Relaxed point defects in SbAs7Ga8 (C2)

Each is one defect in a periodic cell, named by the atoms that it adds and removes. Nearby atoms may have rearranged, and its site needn't be the most stable one. Unless it was free, the lattice is the bulk crystal's, which may come from another functional.

One As vacancy (As55Ga64Sb8, charge +3), relaxed in r2SCAN:
127
Lattice="-7.6777 -5.726 -10.2422 -11.5167 2.863 10.2413 -6.3981 14.315 -0.0003" pbc="T T T"
Sb -14.102 8.593 -10.191
As -11.508 -0.009 -8.925
As -11.505 5.685 -8.925
Ga -13.399 7.028 -8.212
As -9.018 -2.905 -7.608
As -8.974 2.856 -7.635
As -15.377 5.722 -7.64
Ga -10.922 -1.426 -6.995
Ga -10.875 4.265 -7.003
As -12.801 -2.885 -6.357
As -12.789 2.844 -6.368
As -6.364 0.033 -6.285
As -12.842 8.535 -6.337
Ga -14.719 4.266 -5.777
Ga -8.365 1.442 -5.734
Ga -14.747 9.999 -5.703
As -3.826 -2.829 -5.068
As -10.238 -0.014 -5.11
As -10.238 5.7 -5.114
As -16.645 8.571 -5.115
Ga -12.133 1.415 -4.481
Ga -18.549 9.988 -4.474
Ga -5.782 -1.474 -4.414
Ga -12.132 7.095 -4.429
As -14.069 -0.012 -3.913
As -7.691 2.86 -3.859
As -14.099 5.723 -3.89
As -14.102 11.436 -3.841
Ga -15.956 1.423 -3.285
Ga -9.617 -1.437 -3.208
Ga -9.603 4.284 -3.206
Ga -16 7.159 -3.21
Ga -9.585 9.996 -3.169
As -11.497 -2.879 -2.605
As -5.103 -0.002 -2.587
As -11.501 2.854 -2.602
As -17.899 5.731 -2.613
As -11.5 8.584 -2.59
Ga -13.444 -1.503 -2.09
Ga -13.413 4.271 -2.05
Ga -7.065 1.362 -2.016
Ga -19.858 7.084 -2.026
Ga -7.058 7.079 -2.019
Ga -13.45 9.947 -1.996
As -15.385 2.925 -1.391
As -21.705 11.386 -1.358
As -8.982 -0.001 -1.31
As -8.971 5.726 -1.316
As -15.373 8.6 -1.309
As -8.957 11.468 -1.296
Ga -17.31 -1.656 -1.146
Ga -10.788 1.531 -0.674
Ga -4.416 4.388 -0.675
Ga -17.178 4.451 -0.666
Ga -10.77 7.253 -0.665
Ga -17.192 10.115 -0.666
Ga -10.791 12.973 -0.665
Sb -19.166 2.872 -0.058
Sb -12.8 -0.067 -0.002
Sb -6.404 2.857 0.009
Sb -12.791 5.749 -0.007
Sb -19.193 8.589 -0.003
Sb -6.405 8.583 0.001
Sb -12.798 11.46 0.014
Ga -14.416 1.845 0.51
Ga -2.047 1.544 0.653
Ga -21.218 4.382 0.692
Ga -8.404 4.382 0.666
Ga -14.788 7.27 0.68
Ga -21.226 10.057 0.68
Ga -8.4 10.101 0.68
Ga -14.809 12.972 0.677
As -10.226 2.861 1.317
As -16.626 5.767 1.317
As -10.224 8.596 1.32
As -16.626 11.45 1.325
As -10.226 14.316 1.323
Ga -5.747 1.355 2.031
Ga -12.109 4.253 2.006
Ga -18.557 7.103 2.04
Ga -5.746 7.081 2.027
Ga -12.134 9.954 2.033
Ga -18.509 12.816 2.075
Ga -18.935 1.678 2.194
As -14.095 2.893 2.641
As -7.698 5.716 2.593
As -14.091 8.6 2.605
As -20.465 11.411 2.589
As -14.092 14.301 2.6
Ga -9.576 1.417 3.21
Ga -15.999 4.345 3.21
Ga -9.579 7.15 3.21
Ga -15.992 10.011 3.235
Ga -9.594 12.871 3.225
Ga -22.267 12.556 3.671
As -11.509 5.737 3.857
As -17.896 8.573 3.886
As -11.503 11.443 3.878
As -17.875 14.3 3.899
Ga -13.399 1.389 4.472
Ga -7.06 4.262 4.454
Ga -13.451 7.142 4.469
Ga -19.83 9.957 4.515
Ga -13.453 12.841 4.464
As -8.956 2.844 5.108
As -15.353 5.726 5.123
As -8.955 8.592 5.103
As -15.35 11.432 5.129
Ga -10.877 4.246 5.697
Ga -17.267 7.13 5.78
Ga -10.863 9.996 5.763
Ga -17.254 12.835 5.782
As -12.797 14.281 6.348
As -12.811 2.858 6.364
As -12.805 8.587 6.354
As -19.205 11.441 6.374
Ga -14.735 4.284 7.009
Ga -14.726 10.002 7.026
Ga -14.722 15.679 6.963
As -10.23 5.773 7.547
As -16.623 8.585 7.639
As -16.616 14.296 7.646
Ga -12.219 7.073 8.19
Ga -18.562 15.67 8.202
As -14.112 5.73 8.912
As -14.076 11.438 8.926
Ga -15.912 12.939 9.564

Ga in place of one Sb atom (As56Ga65Sb7, charge -2), relaxed in r2SCAN:
128
Lattice="-7.6777 -5.726 -10.2422 -11.5167 2.863 10.2413 -6.3981 14.315 -0.0003" pbc="T T T"
As -11.507 0.005 -8.923
As -11.537 5.748 -8.917
Ga -13.474 7.227 -8.388
As -8.986 -2.881 -7.665
As -15.34 5.753 -7.652
As -8.974 2.856 -7.638
Ga -10.852 -1.449 -7.023
Ga -10.876 4.297 -7.044
As -12.784 -2.868 -6.365
As -6.387 -0.01 -6.363
As -12.787 2.863 -6.363
As -12.793 8.564 -6.391
Ga -8.326 1.406 -5.765
Ga -14.741 4.289 -5.792
Ga -14.708 10.003 -5.79
As -10.238 -0.004 -5.118
As -16.627 2.856 -5.117
As -10.243 5.718 -5.128
As -16.625 8.583 -5.137
As -10.233 11.441 -5.122
Ga -5.732 -1.451 -4.468
Ga -12.151 1.408 -4.477
Ga -12.152 7.151 -4.494
Ga -18.532 9.991 -4.481
As -7.68 -2.868 -3.884
As -14.092 -0.006 -3.875
As -7.686 2.861 -3.877
As -14.086 5.72 -3.887
Ga -9.593 -1.439 -3.224
Ga -16.031 1.408 -3.216
Ga -9.604 4.295 -3.225
Ga -16.003 7.154 -3.233
Ga -9.601 10.033 -3.204
As -11.492 -2.863 -2.609
As -17.889 -0.028 -2.568
As -5.087 0.001 -2.595
As -11.499 2.863 -2.603
As -17.897 5.721 -2.605
As -11.496 8.585 -2.606
Ga -13.468 -1.517 -2.026
Ga -7.041 1.368 -2.024
Ga -13.461 4.229 -2.031
Ga -19.852 7.091 -2.029
Ga -7.05 7.104 -2.026
Ga -13.445 9.961 -2.026
As -15.393 -2.836 -1.316
As -8.965 0.011 -1.317
As -15.368 2.861 -1.318
As -2.566 2.854 -1.29
As -8.966 5.737 -1.317
As -15.363 8.597 -1.324
As -8.936 11.478 -1.331
Ga -10.794 1.524 -0.67
Ga -17.197 4.377 -0.674
Ga -4.372 4.381 -0.683
Ga -10.788 7.26 -0.67
Ga -17.19 10.112 -0.678
Ga -10.756 12.979 -0.658
Ga -17.364 -1.471 -0.609
Sb -12.803 0.002 -0.005
Ga -0.003 0 -0.004
Sb -19.195 2.849 0.003
Sb -6.389 2.868 0.007
Sb -12.793 5.729 -0.002
Sb -19.201 8.599 -0.001
Sb -6.396 8.611 -0.001
Sb -12.785 11.467 -0.001
Ga -1.827 1.398 0.618
Ga -14.823 1.513 0.685
Ga -21.193 4.379 0.669
Ga -8.397 4.387 0.674
Ga -14.802 7.248 0.669
Ga -21.23 10.108 0.655
Ga -8.405 10.148 0.676
Ga -14.8 12.976 0.676
As -16.63 -0.013 1.297
As -3.801 0.035 1.314
As -10.226 2.872 1.322
As -16.624 5.728 1.317
As -10.217 8.602 1.321
As -16.63 11.46 1.315
Ga -18.534 1.335 2.039
Ga -5.727 1.347 2.03
Ga -12.144 4.234 2.038
Ga -18.542 7.091 2.023
Ga -5.744 7.1 2.024
Ga -12.136 9.959 2.031
Ga -18.553 12.819 2.032
As -14.093 2.862 2.602
As -7.698 5.729 2.606
As -14.096 8.589 2.598
As -20.507 11.448 2.593
As -14.1 14.317 2.606
Ga -9.598 1.425 3.235
Ga -15.99 4.286 3.23
Ga -9.598 7.156 3.231
Ga -15.993 10.014 3.223
Ga -22.413 12.882 3.22
Ga -9.58 12.875 3.193
As -11.505 5.719 3.891
As -17.909 8.582 3.876
As -11.5 11.452 3.878
As -17.912 14.309 3.882
Ga -13.45 1.423 4.496
Ga -7.055 4.266 4.48
Ga -13.449 7.138 4.478
Ga -19.854 10.003 4.471
Ga -13.448 12.859 4.477
As -8.962 2.853 5.134
As -15.351 5.716 5.127
As -15.359 11.444 5.118
Ga -10.879 4.272 5.796
Ga -17.256 7.136 5.766
Ga -10.864 9.994 5.761
Ga -17.258 12.872 5.784
As -12.798 2.835 6.388
As -12.803 8.58 6.371
As -19.21 11.451 6.36
As -12.806 14.313 6.361
Ga -14.691 4.291 7.032
Ga -14.718 10.016 7.017
Ga -14.73 15.732 7.047
As -16.619 8.593 7.638
As -16.645 14.328 7.642
Ga -12.175 7.06 8.211
Ga -18.509 15.809 8.383
As -14.089 11.458 8.925
Ga -15.9 13.004 9.562

Ga in place of one As atom (As55Ga65Sb8, charge -2), relaxed in r2SCAN:
128
Lattice="-7.6777 -5.726 -10.2422 -11.5167 2.863 10.2413 -6.3981 14.315 -0.0003" pbc="T T T"
As -11.502 0.017 -8.92
As -11.507 5.754 -8.925
Ga -13.418 7.137 -8.213
As -9.006 -2.831 -7.628
As -8.977 2.865 -7.634
As -15.362 5.742 -7.638
Ga -10.894 -1.444 -7.009
Ga -10.87 4.301 -7.024
As -12.813 -2.864 -6.353
As -6.409 0.008 -6.363
As -12.786 2.868 -6.357
As -12.756 8.598 -6.356
Ga -8.319 1.417 -5.751
Ga -14.729 4.289 -5.763
Ga -14.715 10 -5.794
As -10.24 0 -5.119
As -16.624 2.865 -5.112
As -10.233 5.727 -5.12
As -16.629 8.593 -5.12
As -10.23 11.422 -5.119
Ga -5.724 -1.451 -4.495
Ga -12.151 1.408 -4.467
Ga -12.159 7.143 -4.493
Ga -18.542 9.999 -4.475
As -7.679 -2.864 -3.894
As -14.095 -0.005 -3.868
As -7.686 2.875 -3.866
As -14.081 5.73 -3.878
Ga -9.595 -1.441 -3.227
Ga -16.016 1.428 -3.198
Ga -9.604 4.296 -3.219
Ga -16.006 7.151 -3.225
Ga -9.604 10.029 -3.22
As -11.499 -2.858 -2.605
As -5.086 -0.001 -2.606
As -11.497 2.865 -2.598
As -17.897 5.721 -2.591
As -11.497 8.587 -2.612
Ga -13.462 -1.499 -2.003
Ga -7.035 1.368 -2.03
Ga -13.469 4.228 -2.042
Ga -19.848 7.096 -2.027
Ga -7.048 7.102 -2.025
Ga -13.45 9.961 -2.037
As -15.388 -2.866 -1.346
As -8.947 0.009 -1.329
As -15.339 2.869 -1.31
As -8.967 5.744 -1.313
As -15.365 8.598 -1.322
As -8.97 11.45 -1.308
Ga -10.786 1.504 -0.677
Ga -17.192 4.348 -0.675
Ga -4.375 4.391 -0.67
Ga -10.796 7.26 -0.674
Ga -17.192 10.116 -0.677
Ga -10.781 12.983 -0.67
Ga -17.141 -1.263 -0.635
Sb -19.165 -2.841 -0.033
Sb -12.813 0.044 -0.001
Sb -19.207 2.857 0.043
Sb -6.388 2.872 0.002
Sb -12.795 5.728 -0.01
Sb -19.197 8.597 0.004
Sb -6.39 8.607 0.003
Sb -12.791 11.459 -0.004
Ga -14.889 1.504 0.719
Ga -1.974 1.527 0.69
Ga -21.192 4.397 0.658
Ga -8.399 4.389 0.675
Ga -14.805 7.242 0.669
Ga -21.197 10.144 0.669
Ga -8.396 10.128 0.685
Ga -14.804 12.97 0.663
Ga -16.625 0.001 1.312
As -10.225 2.873 1.311
As -16.619 5.716 1.314
As -10.217 8.601 1.318
As -16.632 11.463 1.314
As -10.217 14.329 1.32
Ga -18.477 1.294 2.041
Ga -5.74 1.365 2.034
Ga -12.135 4.247 2.037
Ga -18.53 7.08 2.023
Ga -5.738 7.102 2.033
Ga -12.137 9.954 2.026
Ga -18.569 12.819 2.005
As -14.064 2.882 2.594
As -7.694 5.733 2.604
As -14.093 8.587 2.598
As -20.488 11.435 2.629
As -14.097 14.311 2.591
Ga -22.392 12.933 3.141
Ga -9.601 1.422 3.22
Ga -15.983 4.268 3.233
Ga -9.583 7.169 3.232
Ga -15.992 10.012 3.215
Ga -9.587 12.885 3.228
As -11.496 5.747 3.865
As -17.886 8.562 3.882
As -11.503 11.446 3.872
As -17.917 14.308 3.865
Ga -13.47 1.414 4.471
Ga -7.068 4.276 4.488
Ga -13.445 7.143 4.481
Ga -19.824 9.984 4.463
Ga -13.446 12.856 4.464
As -8.972 2.855 5.117
As -15.342 5.715 5.126
As -15.359 11.446 5.112
Ga -10.877 4.288 5.75
Ga -17.243 7.128 5.773
Ga -10.858 10.005 5.769
Ga -17.268 12.867 5.758
As -12.802 14.297 6.347
As -12.802 2.855 6.357
As -12.799 8.59 6.371
As -19.205 11.445 6.36
Ga -14.703 4.29 7.028
Ga -14.716 10.023 7.016
Ga -14.709 15.733 7.013
As -10.228 5.703 7.616
As -16.61 8.594 7.642
As -16.626 14.322 7.629
Ga -12.144 7.1 8.23
Ga -18.582 15.689 8.227
As -14.071 5.738 8.932
As -14.097 11.476 8.918
Ga -15.907 13.003 9.563
